Relaxed structures from a DFT study of Na on Ge's site in GeSi3 (P-4m2)

They can include metastable forms and reference structures, such as a clean host or a free molecule. Learned potentials proposed many of the starting structures, and made any amorphous part.

A periodic cell (Ge23NaSi72, charge +1, atomic moments summing to 0.8 μB), relaxed in r2SCAN:
96
Lattice="7.7711 0 -10.9852 3.8855 11.6566 -5.4926 7.7711 3.8855 10.9852" pbc="T T T"
Si 9.713 9.73 -13.724
Si 9.729 7.76 -12.393
Si 13.597 11.647 -12.385
Si 9.709 11.66 -12.369
Ge 11.662 7.774 -10.988
Ge 11.659 11.656 -10.983
Si 7.775 5.808 -9.588
Si 11.658 5.828 -9.587
Si 7.783 9.697 -9.616
Si 11.661 9.714 -9.586
Si 15.526 13.576 -9.623
Si 7.785 1.975 -9.461
Si 5.849 9.69 -8.266
Si 9.708 9.723 -8.259
Si 5.817 1.947 -8.208
Si 9.746 1.937 -8.216
Si 9.715 5.823 -8.25
Si 13.605 9.715 -8.245
Si 6.006 11.629 -6.982
Si 5.834 3.897 -6.881
Si 9.722 3.892 -6.89
Si 5.845 7.762 -6.906
Si 9.695 7.783 -6.93
Si 13.595 7.774 -6.907
Si 9.743 11.656 -6.901
Si 13.607 11.657 -6.908
Ge 7.779 3.88 -5.491
Ge 11.667 3.889 -5.5
Ge 7.779 7.763 -5.498
Ge 11.632 7.796 -5.541
Ge 15.54 11.649 -5.497
Ge 7.819 11.652 -5.47
Ge 11.679 11.659 -5.494
Si 7.775 1.94 -4.087
Si 3.893 1.953 -4.099
Si 3.89 5.849 -4.09
Si 7.774 5.825 -4.091
Si 11.631 5.862 -4.138
Si 7.796 9.7 -4.092
Si 11.66 9.711 -4.105
Si 15.547 9.707 -4.094
Si 11.655 13.602 -4.099
Si 15.547 13.578 -4.086
Si 3.921 9.66 -3.992
Si 1.946 1.947 -2.753
Si 5.83 5.838 -2.751
Si 13.583 5.907 -2.819
Si 9.731 9.711 -2.75
Si 13.602 9.712 -2.759
Si 13.597 13.604 -2.754
Si 5.826 1.943 -2.748
Si 9.721 1.946 -2.746
Si 9.717 5.83 -2.75
Si 5.868 9.717 -2.735
Si 9.721 13.598 -2.75
Si 12.808 3.888 -1.968
Si 1.939 3.88 -1.403
Si 5.8 3.887 -1.412
Si 9.67 3.889 -1.398
Si 5.84 7.764 -1.39
Si 9.711 7.772 -1.41
Si 13.592 7.781 -1.395
Si 9.717 11.654 -1.412
Si 13.595 11.655 -1.42
Na 15.04 3.914 -0.484
Ge 3.873 3.889 -0.003
Ge 7.727 3.889 -0.005
Ge 15.539 7.724 -0.004
Ge 7.784 7.772 0.007
Ge 11.646 7.776 -0.006
Ge 7.766 11.635 -0.028
Ge 15.544 11.634 -0.03
Ge 11.66 11.654 -0.007
Ge 11.586 3.891 0.057
Si 3.896 1.949 1.401
Si 7.767 5.824 1.398
Si 11.661 5.855 1.415
Si 7.773 9.716 1.398
Si 11.66 9.715 1.399
Si 11.674 13.605 1.382
Si 5.83 5.834 2.74
Si 9.71 5.832 2.744
Si 9.717 9.712 2.738
Si 13.602 9.703 2.738
Si 9.709 13.531 2.679
Si 5.827 3.888 4.074
Si 9.712 3.889 4.08
Si 9.708 7.775 4.084
Si 9.708 11.647 4.091
Ge 7.766 3.887 5.475
Ge 11.643 3.888 5.49
Ge 7.766 7.771 5.485
Ge 11.651 7.79 5.483
Ge 11.666 11.697 5.467
Si 7.783 5.82 6.879
Si 9.718 9.714 8.23

A periodic cell (Ge23NaSi72, charge -2, atomic moments summing to 0.4 μB), relaxed in r2SCAN:
96
Lattice="7.7711 0 -10.9852 3.8855 11.6566 -5.4926 7.7711 3.8855 10.9852" pbc="T T T"
Si 9.715 5.837 -13.731
Si 9.695 7.769 -12.37
Si 9.714 11.703 -12.401
Si 13.591 11.697 -12.408
Ge 7.762 7.721 -10.957
Ge 11.654 7.777 -10.975
Ge 7.787 11.636 -10.978
Ge 11.654 11.654 -10.988
Ge 7.78 3.824 -10.934
Si 7.781 1.814 -9.633
Si 7.756 5.788 -9.568
Si 11.651 5.828 -9.577
Si 7.769 9.683 -9.599
Si 11.651 9.717 -9.569
Si 15.539 13.585 -9.597
Si 5.893 1.993 -8.252
Si 9.659 1.998 -8.242
Si 5.824 5.823 -8.224
Si 9.705 5.827 -8.23
Si 9.698 9.731 -8.239
Si 13.604 9.725 -8.242
Si 5.801 3.888 -6.875
Si 9.733 3.9 -6.871
Si 5.842 7.794 -6.925
Si 9.701 7.782 -6.905
Si 13.595 7.777 -6.908
Si 5.677 11.67 -6.936
Si 9.67 11.667 -6.881
Si 13.595 11.665 -6.891
Ge 3.876 3.859 -5.47
Ge 7.766 3.892 -5.495
Ge 11.667 3.899 -5.469
Ge 7.765 7.769 -5.486
Ge 11.647 7.775 -5.505
Ge 7.664 11.673 -5.534
Ge 11.636 11.656 -5.492
Ge 15.551 11.658 -5.495
Na 3.876 10.833 -4.954
Si 3.873 1.919 -4.088
Si 7.767 1.944 -4.09
Si 3.876 5.822 -4.103
Si 7.771 5.821 -4.078
Si 11.672 5.847 -4.081
Si 7.765 9.737 -4.111
Si 11.663 9.709 -4.09
Si 15.547 9.707 -4.094
Si 11.651 13.601 -4.089
Si 15.554 13.623 -4.116
Si 3.886 8.661 -3.33
Si 13.618 5.838 -2.754
Si 9.709 9.714 -2.759
Si 13.611 13.606 -2.761
Si 5.819 1.942 -2.746
Si 9.717 1.952 -2.747
Si 5.82 5.841 -2.749
Si 9.722 5.836 -2.742
Si 5.883 9.727 -2.702
Si 13.608 9.711 -2.745
Si 17.428 13.61 -2.694
Si 13.745 3.898 -1.458
Si 1.92 3.89 -1.405
Si 5.834 3.894 -1.408
Si 9.757 3.894 -1.393
Si 5.838 7.777 -1.39
Si 9.718 7.776 -1.395
Si 13.635 7.77 -1.395
Si 9.698 11.656 -1.417
Si 13.612 11.658 -1.411
Ge 3.878 3.887 -0.008
Ge 7.788 3.887 -0.005
Ge 11.766 3.904 -0.047
Ge 7.782 7.742 0.027
Ge 11.676 7.772 -0.008
Ge 7.752 11.647 -0.015
Ge 11.655 11.65 -0.029
Si 3.84 1.942 1.402
Si 7.797 5.81 1.425
Si 11.703 5.826 1.401
Si 7.78 9.705 1.4
Si 11.664 9.717 1.396
Si 11.661 13.583 1.38
Si 5.804 1.943 2.727
Si 5.832 5.824 2.743
Si 9.748 5.813 2.741
Si 9.72 9.721 2.741
Si 9.708 13.629 2.711
Si 13.608 13.63 2.722
Si 5.826 3.881 4.087
Si 9.73 3.88 4.095
Si 9.73 7.765 4.075
Si 9.706 11.683 4.055
Ge 11.657 11.62 5.434
Ge 7.775 3.885 5.487
Ge 7.778 7.779 5.464
Si 7.775 5.848 6.873
Si 9.704 5.83 8.232

A periodic cell (Ge23NaSi72, atomic moments summing to 0.4 μB), relaxed in r2SCAN:
96
Lattice="7.7711 0 -10.9852 3.8855 11.6566 -5.4926 7.7711 3.8855 10.9852" pbc="T T T"
Si 9.74 9.713 -13.741
Si 9.71 7.774 -12.401
Si 13.582 11.642 -12.409
Si 9.704 11.654 -12.395
Ge 7.768 3.86 -10.97
Ge 11.651 7.773 -10.999
Ge 11.648 11.657 -10.993
Si 7.763 5.831 -9.6
Si 11.646 5.832 -9.594
Si 7.767 9.708 -9.618
Si 11.65 9.713 -9.594
Si 15.514 13.566 -9.64
Si 7.792 1.948 -9.523
Si 9.702 5.828 -8.254
Si 9.697 9.725 -8.264
Si 13.597 9.716 -8.255
Si 5.841 1.95 -8.23
Si 9.723 1.946 -8.227
Si 5.982 11.654 -6.99
Si 5.82 3.897 -6.901
Si 9.717 3.892 -6.898
Si 5.817 7.772 -6.899
Si 9.686 7.784 -6.933
Si 13.589 7.774 -6.915
Si 9.722 11.658 -6.905
Si 13.601 11.655 -6.91
Ge 7.766 3.887 -5.503
Ge 11.661 3.893 -5.503
Ge 3.883 7.813 -5.481
Ge 7.765 7.769 -5.504
Ge 11.625 7.799 -5.546
Ge 15.537 11.649 -5.504
Ge 7.798 11.656 -5.476
Ge 11.665 11.66 -5.505
Si 7.764 1.945 -4.097
Si 3.884 1.959 -4.117
Si 3.878 5.843 -4.106
Si 7.764 5.827 -4.096
Si 11.632 5.865 -4.138
Si 7.763 9.705 -4.092
Si 11.652 9.714 -4.109
Si 15.542 9.709 -4.097
Si 3.9 9.77 -4.093
Si 11.652 13.599 -4.102
Si 15.556 13.576 -4.084
Si 5.815 1.944 -2.758
Si 9.711 1.941 -2.757
Si 5.816 5.837 -2.756
Si 9.711 5.832 -2.755
Si 13.587 5.91 -2.821
Si 5.812 9.708 -2.761
Si 9.713 9.712 -2.763
Si 13.596 9.712 -2.762
Si 13.598 13.602 -2.761
Si 12.809 3.885 -1.979
Si 1.926 3.891 -1.408
Si 5.799 3.889 -1.422
Si 9.667 3.886 -1.405
Si 5.828 7.776 -1.41
Si 9.705 7.773 -1.416
Si 13.598 7.785 -1.393
Si 9.707 11.652 -1.421
Si 13.591 11.656 -1.421
Na 15.038 3.963 -0.521
Ge 3.87 3.889 -0.011
Ge 7.724 3.885 -0.009
Ge 7.768 7.765 -0.008
Ge 11.644 7.776 -0.013
Ge 7.747 11.625 -0.045
Ge 11.65 11.652 -0.014
Ge 15.539 11.651 -0.027
Ge 11.589 3.886 0.05
Si 3.881 1.951 1.399
Si 7.766 5.825 1.392
Si 11.669 5.852 1.409
Si 7.768 9.709 1.388
Si 11.657 9.715 1.396
Si 11.668 13.604 1.376
Si 5.826 1.941 2.734
Si 5.822 5.831 2.731
Si 9.712 5.829 2.733
Si 9.71 9.715 2.733
Si 13.6 9.718 2.738
Si 9.695 13.52 2.665
Si 13.609 13.586 2.725
Si 5.823 3.888 4.069
Si 9.715 3.889 4.074
Si 9.708 7.773 4.074
Si 9.716 11.645 4.095
Ge 7.765 3.887 5.467
Ge 11.649 3.891 5.482
Ge 7.762 7.775 5.475
Ge 11.651 7.79 5.476
Si 7.786 5.825 6.869
Si 9.724 5.843 8.222
Si 9.713 9.718 8.23

A periodic cell (Ge11NaSi36, charge -1), relaxed in r2SCAN:
48
Lattice="-3.8855 -7.7711 -5.4926 3.8855 -7.7711 5.4926 -7.7711 3.8855 5.4926" pbc="T T T"
Si -5.829 -5.766 -2.724
Si -2.002 -5.741 -2.705
Si -1.896 -9.66 -2.649
Si -1.968 -11.65 -1.383
Si -5.851 -7.694 -1.373
Si -1.936 -7.685 -1.384
Si -5.882 -3.832 -1.371
Si -2.003 -3.813 -1.365
Ge -3.912 -11.649 0.037
Ge -0.011 -7.792 0.032
Ge -7.807 -7.735 0.009
Ge -3.882 -7.736 0.001
Ge -3.921 -3.867 0.048
Ge -0.037 -3.873 -0.001
Ge -0.04 -11.765 0.067
Na -11.056 -4.573 0.13
Ge -7.805 -3.82 0.07
Si -0.033 -13.75 1.431
Si -0.024 -9.77 1.398
Si -3.912 -9.681 1.412
Si -7.8 -5.803 1.42
Si -3.913 -5.816 1.427
Si -0.019 -5.826 1.414
Si -7.833 -1.867 1.441
Si -3.911 -1.905 1.387
Si -0.03 -2.664 2.037
Si -5.88 -9.561 2.688
Si -1.964 -9.673 2.761
Si 1.9 -9.666 2.758
Si -5.86 -5.778 2.781
Si -1.962 -5.79 2.763
Si 1.897 -5.815 2.776
Si -5.855 -1.884 2.755
Si -2.046 -1.887 2.836
Si -5.301 -11.575 3.619
Si -5.878 -7.718 4.134
Si -1.902 -7.737 4.089
Si 2.154 -7.747 4.102
Si -1.985 -3.858 4.134
Si -5.851 -3.831 4.103
Si -5.856 0.064 4.086
Ge 0.121 -7.768 5.427
Ge -3.874 -7.74 5.476
Ge -3.928 -3.873 5.538
Si 0.031 -5.862 6.868
Si -3.944 -5.829 6.902
Si -3.959 -1.902 6.892
Si -1.937 -5.835 8.15

A periodic cell (Ge23NaSi72, charge -1), relaxed in r2SCAN:
96
Lattice="7.7711 0 -10.9852 3.8855 11.6566 -5.4926 7.7711 3.8855 10.9852" pbc="T T T"
Si 9.728 7.784 -12.398
Si 9.714 11.711 -12.379
Si 13.588 11.684 -12.403
Ge 7.788 7.713 -10.984
Ge 11.666 7.769 -10.98
Ge 7.777 11.637 -10.97
Ge 11.656 11.654 -10.982
Ge 7.769 3.792 -10.94
Si 7.78 1.747 -9.662
Si 7.775 5.769 -9.585
Si 11.657 5.829 -9.573
Si 7.8 9.669 -9.61
Si 11.659 9.716 -9.574
Si 15.542 13.587 -9.602
Si 5.893 1.962 -8.273
Si 9.643 1.973 -8.249
Si 5.837 5.814 -8.25
Si 9.71 5.814 -8.235
Si 9.713 9.706 -8.234
Si 13.606 9.715 -8.244
Si 6.305 11.697 -7.311
Si 5.841 3.878 -6.906
Si 9.73 3.884 -6.88
Si 5.846 7.771 -6.911
Si 9.721 7.764 -6.897
Si 13.599 7.775 -6.905
Si 9.733 11.647 -6.881
Si 13.614 11.662 -6.9
Ge 3.905 3.873 -5.515
Ge 7.777 3.884 -5.491
Ge 11.662 3.89 -5.48
Ge 7.778 7.761 -5.496
Ge 11.66 7.759 -5.492
Ge 11.682 11.644 -5.482
Ge 7.787 11.673 -5.464
Ge 15.554 11.653 -5.49
Na 4.435 10.938 -5.372
Si 3.885 1.934 -4.084
Si 7.767 1.944 -4.079
Si 3.893 5.796 -4.096
Si 7.775 5.824 -4.082
Si 11.677 5.832 -4.074
Si 7.77 9.704 -4.09
Si 11.669 9.702 -4.084
Si 15.547 9.712 -4.086
Si 11.657 13.596 -4.086
Si 15.528 13.63 -4.13
Si 3.846 8.959 -3.532
Si 9.721 1.946 -2.752
Si 1.957 5.837 -2.754
Si 13.608 13.593 -2.756
Si 5.822 1.935 -2.731
Si 5.832 5.822 -2.746
Si 9.721 5.827 -2.75
Si 13.6 5.779 -2.722
Si 5.875 9.689 -2.679
Si 9.719 9.706 -2.744
Si 13.608 9.693 -2.735
Si 17.395 13.65 -2.708
Si 1.925 3.922 -1.377
Si 5.84 3.885 -1.393
Si 9.744 3.892 -1.402
Si 13.789 3.875 -1.355
Si 5.867 7.745 -1.363
Si 13.629 7.744 -1.4
Si 9.726 7.764 -1.396
Si 9.708 11.655 -1.406
Si 13.61 11.651 -1.407
Ge 11.749 3.897 -0.066
Ge 3.889 3.886 -0.004
Ge 7.795 3.876 -0.005
Ge 7.805 7.737 0.036
Ge 11.678 7.76 -0.006
Ge 7.754 11.644 -0.018
Ge 11.659 11.649 -0.01
Si 3.848 1.968 1.43
Si 7.797 5.802 1.428
Si 11.696 5.812 1.396
Si 7.778 9.71 1.399
Si 11.661 9.711 1.399
Si 11.621 13.601 1.388
Si 5.818 1.938 2.736
Si 5.838 5.819 2.747
Si 9.753 5.809 2.741
Si 9.718 9.718 2.742
Si 13.598 13.558 2.675
Si 9.682 13.65 2.74
Si 5.826 3.88 4.092
Si 9.734 3.879 4.09
Si 9.727 7.766 4.074
Si 9.69 11.684 4.057
Ge 11.646 11.606 5.437
Ge 7.782 3.886 5.479
Ge 7.777 7.777 5.471
Si 7.735 5.842 6.873
Si 9.68 5.935 8.184

A periodic cell (Ge11NaSi36, charge -1), relaxed in r2SCAN:
48
Lattice="-3.8855 -7.7711 -5.4926 3.8855 -7.7711 5.4926 -7.7711 3.8855 5.4926" pbc="T T T"
Na -3.878 -7.148 -4.813
Si -5.892 -5.837 -2.741
Si -1.975 -11.737 -1.464
Si -5.812 -7.812 -1.447
Si -1.934 -7.819 -1.425
Si -5.849 -3.909 -1.407
Si -1.911 -3.893 -1.434
Ge -3.878 -7.822 -0.031
Ge -7.794 -3.917 -0.029
Ge -3.863 -3.923 -0.05
Si -3.887 -1.969 1.324
Si -3.91 -9.769 1.381
Si 0.007 -9.831 1.392
Si -7.751 -5.873 1.358
Si -3.875 -5.864 1.351
Si 0.023 -5.869 1.355
Si 0.055 -2.143 1.429
Si -7.783 -1.981 1.364
Si -0.005 -12.574 2.079
Si -5.837 -9.826 2.748
Si -1.957 -9.758 2.714
Si -9.679 -5.882 2.73
Si -5.809 -5.883 2.697
Si -1.932 -5.85 2.689
Si 1.923 -5.926 2.726
Si -5.822 -1.995 2.684
Si -1.936 -1.964 2.671
Si -9.665 -1.95 2.769
Si -5.807 -7.841 4.02
Si -1.959 -7.8 4.043
Si -5.822 -3.935 4.036
Si -1.939 -3.912 4.04
Si -5.801 -0.052 4.016
Si -5.916 -11.75 4.16
Si 2.081 -7.83 4.15
Ge -7.776 -7.831 5.344
Ge 0.017 -7.802 5.381
Ge -7.734 -0.033 5.414
Ge -3.898 -7.803 5.461
Ge -7.749 -3.945 5.466
Ge -3.883 -3.926 5.453
Ge -0.004 -3.917 5.453
Ge -3.882 -0.058 5.457
Si -0.021 -5.882 6.829
Si -3.889 -5.87 6.865
Si -3.893 -1.999 6.881
Si -5.822 -5.824 8.222
Si -1.934 -5.839 8.213

A periodic cell (Ge23NaSi72, charge +1, atomic moments summing to 0.8 μB), relaxed in r2SCAN:
96
Lattice="7.7711 0 -10.9852 3.8855 11.6566 -5.4926 7.7711 3.8855 10.9852" pbc="T T T"
Si 9.74 7.768 -12.409
Si 13.589 11.647 -12.397
Si 9.72 11.659 -12.381
Ge 11.664 7.775 -10.991
Ge 11.66 11.652 -10.984
Si 7.779 5.819 -9.6
Si 11.659 5.829 -9.589
Si 7.788 9.703 -9.616
Si 11.664 9.714 -9.583
Si 15.527 13.573 -9.619
Si 7.791 2.055 -9.464
Si 9.715 5.816 -8.253
Si 5.85 9.683 -8.261
Si 9.709 9.713 -8.259
Si 5.815 1.946 -8.218
Si 9.748 1.942 -8.218
Si 13.608 9.709 -8.244
Si 13.606 13.593 -8.239
Si 5.822 3.88 -6.878
Si 9.721 3.89 -6.885
Si 5.848 7.747 -6.908
Si 9.695 7.774 -6.928
Si 13.597 7.772 -6.902
Si 5.965 11.598 -6.941
Si 9.74 11.647 -6.899
Si 13.599 11.653 -6.904
Ge 7.772 3.875 -5.491
Ge 11.665 3.889 -5.495
Ge 7.778 7.761 -5.497
Ge 11.633 7.791 -5.54
Ge 7.811 11.648 -5.471
Ge 15.537 11.648 -5.499
Ge 11.673 11.656 -5.49
Si 3.88 1.921 -4.077
Si 7.773 1.938 -4.086
Si 3.888 5.811 -4.087
Si 7.78 5.824 -4.091
Si 11.631 5.864 -4.131
Si 7.804 9.699 -4.088
Si 11.662 9.71 -4.103
Si 15.54 9.711 -4.094
Si 11.657 13.605 -4.097
Si 15.544 13.582 -4.09
Si 3.936 9.575 -4.013
Si 5.832 5.826 -2.756
Si 13.583 5.904 -2.814
Si 13.598 9.714 -2.756
Si 13.598 13.603 -2.753
Si 17.494 13.626 -2.766
Si 5.823 1.933 -2.743
Si 9.719 5.823 -2.746
Si 5.867 9.709 -2.743
Si 9.735 9.707 -2.745
Si 9.724 13.595 -2.748
Si 12.845 3.883 -1.951
Si 1.945 3.877 -1.408
Si 5.799 3.884 -1.412
Si 9.663 3.883 -1.397
Si 5.84 7.758 -1.396
Si 9.713 7.769 -1.406
Si 13.586 7.785 -1.397
Si 9.717 11.655 -1.408
Si 13.6 11.66 -1.417
Na 15.028 3.955 -0.38
Ge 3.874 3.884 -0.002
Ge 7.725 3.885 -0.004
Ge 11.578 3.887 0.046
Ge 7.781 7.768 0.002
Ge 11.645 7.779 -0.002
Ge 15.539 7.764 -0.024
Ge 7.76 11.633 -0.034
Ge 11.662 11.654 -0.008
Ge 15.554 11.654 -0.031
Ge 15.534 15.537 -0.007
Si 3.899 1.946 1.404
Si 7.764 5.827 1.398
Si 11.657 5.852 1.41
Si 7.772 9.717 1.395
Si 11.657 9.722 1.403
Si 11.677 13.605 1.386
Si 5.829 5.831 2.741
Si 9.708 5.826 2.74
Si 9.713 9.707 2.739
Si 13.603 9.692 2.735
Si 9.714 13.521 2.682
Si 5.825 3.888 4.08
Si 9.713 3.89 4.082
Si 9.71 7.768 4.085
Si 9.706 11.641 4.094
Ge 7.767 3.885 5.477
Ge 7.769 7.769 5.486
Ge 11.639 7.761 5.503
Ge 11.667 11.636 5.462
Si 7.777 5.822 6.883
Si 9.714 9.713 8.225
Si 9.693 5.806 8.259

A periodic cell (Ge11NaSi36, charge +1, atomic moments summing to 0.8 μB), relaxed in r2SCAN:
48
Lattice="-3.8855 -7.7711 -5.4926 3.8855 -7.7711 5.4926 -7.7711 3.8855 5.4926" pbc="T T T"
Si -1.985 -9.694 -2.696
Si -5.905 -5.808 -2.683
Si -1.956 -5.794 -2.695
Si -1.995 -11.666 -1.384
Si -5.87 -7.751 -1.358
Si -1.945 -7.742 -1.382
Si -1.971 -3.84 -1.365
Si -5.851 -3.85 -1.344
Ge -0.053 -11.734 -0.001
Ge -3.891 -7.722 -0.016
Ge -0.024 -7.75 0.028
Ge -3.9 -3.864 0.034
Ge -0.035 -3.762 0.01
Ge -7.778 -3.867 0.086
Si -3.889 -9.665 1.367
Si -0.041 -9.738 1.406
Si -7.833 -5.835 1.438
Si -3.918 -5.813 1.415
Si -0.043 -5.773 1.408
Si -7.819 -1.892 1.423
Si -3.925 -1.932 1.429
Si -0.062 -1.893 1.527
Si -0.06 -13.544 1.585
Si 1.914 -9.747 2.706
Si -5.843 -9.631 2.673
Si 1.901 -5.789 2.723
Si -1.973 -9.705 2.76
Si -5.873 -5.819 2.755
Si -1.975 -5.806 2.757
Si -5.876 -1.932 2.765
Si -2.006 -1.916 2.796
Si -5.066 -11.658 3.513
Si 1.743 -7.782 3.951
Si -5.871 -7.764 4.103
Si -1.968 -7.759 4.086
Si -5.876 -3.88 4.095
Si -1.986 -3.88 4.11
Si -5.867 0.008 4.114
Na -7.266 -11.536 5.016
Ge -3.916 -7.767 5.473
Ge -0.031 -7.785 5.5
Ge -3.932 -3.878 5.49
Ge -0.045 -3.87 5.504
Ge -3.93 0.021 5.515
Si -3.926 -5.829 6.862
Si -0.014 -5.834 6.871
Si -3.933 -1.939 6.878
Si -1.969 -5.905 8.167

A periodic cell (Ge23NaSi72, charge +1, atomic moments summing to 0.8 μB), relaxed in r2SCAN:
96
Lattice="7.7711 0 -10.9852 3.8855 11.6566 -5.4926 7.7711 3.8855 10.9852" pbc="T T T"
Si 9.736 7.766 -12.401
Si 9.703 11.671 -12.356
Si 13.599 11.662 -12.37
Ge 11.661 7.782 -10.985
Ge 7.761 11.653 -10.968
Ge 11.655 11.657 -10.973
Si 7.783 5.81 -9.592
Si 11.662 5.838 -9.58
Si 7.8 9.678 -9.618
Si 11.661 9.719 -9.569
Si 15.531 13.591 -9.596
Si 7.759 1.999 -9.445
Si 5.838 5.828 -8.252
Si 9.727 1.952 -8.204
Si 9.717 5.824 -8.244
Si 9.715 9.711 -8.234
Si 13.607 9.711 -8.235
Si 13.606 13.595 -8.233
Si 6.588 11.656 -7.442
Si 5.845 3.905 -6.893
Si 9.729 3.905 -6.872
Si 5.843 7.761 -6.882
Si 9.716 7.769 -6.897
Si 13.602 7.773 -6.892
Si 9.765 11.656 -6.877
Si 13.627 11.656 -6.892
Ge 3.904 3.921 -5.508
Ge 7.78 3.885 -5.486
Ge 11.672 3.89 -5.479
Ge 7.784 7.762 -5.489
Ge 11.658 7.772 -5.496
Ge 11.705 11.651 -5.482
Ge 15.558 11.653 -5.487
Ge 7.845 11.659 -5.438
Si 7.775 1.948 -4.079
Si 3.907 1.97 -4.101
Si 3.894 5.842 -4.085
Si 7.778 5.828 -4.08
Si 11.653 5.837 -4.086
Si 7.776 9.696 -4.079
Si 11.666 9.711 -4.087
Si 15.541 9.712 -4.085
Si 11.658 13.601 -4.088
Si 15.521 13.596 -4.084
Si 3.851 9.644 -3.98
Si 5.834 1.943 -2.733
Si 5.831 5.838 -2.747
Si 9.72 5.825 -2.737
Si 13.597 5.822 -2.739
Si 5.835 9.733 -2.74
Si 9.724 9.711 -2.745
Si 13.602 9.701 -2.741
Si 9.719 13.597 -2.744
Si 13.589 13.592 -2.738
Si 17.441 13.629 -2.724
Si 13.441 3.85 -1.479
Si 1.951 3.904 -1.384
Si 5.83 3.893 -1.4
Si 9.696 3.884 -1.399
Si 5.832 7.773 -1.395
Si 9.72 7.772 -1.4
Si 13.598 7.761 -1.395
Si 13.599 11.647 -1.403
Si 9.716 11.656 -1.402
Na 0.493 0.073 -0.438
Ge 3.893 3.896 0.002
Ge 7.761 3.886 0.007
Ge 11.624 3.884 0.025
Ge 15.537 7.733 -0.003
Ge 7.784 7.775 0.001
Ge 11.658 7.773 0.003
Ge 7.774 11.644 -0.004
Ge 11.66 11.649 0.001
Ge 15.563 11.629 -0.038
Si 3.884 1.968 1.42
Si 7.77 5.832 1.406
Si 11.654 5.84 1.408
Si 7.776 9.715 1.408
Si 11.657 9.715 1.409
Si 11.647 13.608 1.386
Si 5.832 5.831 2.747
Si 9.717 5.831 2.747
Si 13.615 13.523 2.68
Si 9.701 13.57 2.724
Si 13.569 5.834 2.781
Si 9.716 9.707 2.75
Si 5.831 3.889 4.09
Si 9.723 3.889 4.086
Si 9.721 7.773 4.094
Si 9.715 11.651 4.092
Ge 7.78 3.887 5.479
Ge 7.774 7.773 5.491
Ge 11.656 11.687 5.484
Si 7.755 5.826 6.886
Si 9.71 5.908 8.19
Si 9.72 9.721 8.225

A periodic cell (Ge23NaSi72, atomic moments summing to 0.4 μB), relaxed in r2SCAN:
96
Lattice="7.7711 0 -10.9852 3.8855 11.6566 -5.4926 7.7711 3.8855 10.9852" pbc="T T T"
Na 11.62 11.74 -15.735
Si 9.712 5.841 -13.727
Si 13.588 11.647 -12.362
Si 9.712 11.658 -12.36
Si 9.681 7.756 -12.345
Ge 7.746 7.791 -10.952
Ge 11.648 7.768 -10.98
Ge 7.761 11.65 -10.966
Ge 11.651 11.653 -10.96
Si 7.764 5.827 -9.568
Si 11.654 5.831 -9.57
Si 7.763 9.729 -9.56
Si 11.648 9.708 -9.566
Si 15.542 13.593 -9.568
Si 7.769 2.582 -9.161
Si 9.771 1.954 -8.183
Si 9.711 5.813 -8.231
Si 9.703 9.71 -8.227
Si 13.592 9.709 -8.23
Si 13.601 13.591 -8.224
Si 5.851 7.772 -6.921
Si 9.708 7.765 -6.888
Si 13.593 7.769 -6.888
Si 5.695 11.64 -6.89
Si 9.685 11.652 -6.877
Si 13.587 11.651 -6.88
Si 5.781 3.897 -6.829
Si 9.732 3.897 -6.848
Ge 7.761 3.877 -5.481
Ge 7.767 7.76 -5.487
Ge 11.65 7.767 -5.488
Ge 7.688 11.645 -5.524
Ge 15.537 11.649 -5.485
Ge 11.636 11.656 -5.485
Ge 3.851 3.873 -5.437
Ge 11.669 3.891 -5.448
Si 3.869 1.921 -4.056
Si 7.765 1.947 -4.063
Si 3.878 5.825 -4.067
Si 7.77 5.825 -4.076
Si 11.656 5.842 -4.071
Si 7.767 9.717 -4.099
Si 11.648 9.716 -4.086
Si 15.542 9.709 -4.084
Si 11.65 13.599 -4.078
Si 15.535 13.613 -4.108
Si 3.882 9.19 -3.743
Si 13.596 9.707 -2.751
Si 5.817 1.934 -2.728
Si 5.828 5.825 -2.735
Si 9.713 5.822 -2.735
Si 13.601 5.8 -2.75
Si 5.879 9.675 -2.686
Si 9.704 9.702 -2.747
Si 9.704 13.588 -2.743
Si 13.602 13.595 -2.75
Si 17.422 13.587 -2.699
Si 1.969 3.873 -1.429
Si 5.83 3.883 -1.387
Si 9.726 3.885 -1.389
Si 13.712 3.879 -1.418
Si 9.706 7.766 -1.39
Si 13.574 7.757 -1.425
Si 9.708 11.644 -1.401
Si 13.599 11.653 -1.405
Si 5.856 7.742 -1.347
Ge 15.544 7.84 -0.085
Ge 3.884 3.884 0.008
Ge 7.779 3.882 0.011
Ge 11.728 3.885 -0.041
Ge 7.792 7.745 0.047
Ge 11.655 7.771 0.002
Ge 7.77 11.646 0.009
Ge 11.655 11.647 -0.008
Si 3.886 1.927 1.392
Si 7.78 5.811 1.44
Si 11.652 5.82 1.39
Si 7.768 9.707 1.419
Si 11.653 9.715 1.408
Si 11.65 13.588 1.396
Si 9.712 9.709 2.749
Si 9.714 13.609 2.74
Si 13.584 13.616 2.744
Si 5.825 5.816 2.759
Si 9.729 5.811 2.765
Si 13.537 5.851 2.807
Si 13.588 9.685 2.757
Si 5.816 3.878 4.102
Si 9.717 3.874 4.102
Si 9.715 7.771 4.096
Si 9.687 11.663 4.074
Ge 11.656 11.587 5.422
Ge 7.766 3.878 5.492
Ge 7.769 7.768 5.486
Si 7.763 5.834 6.889
Si 9.69 5.791 8.244
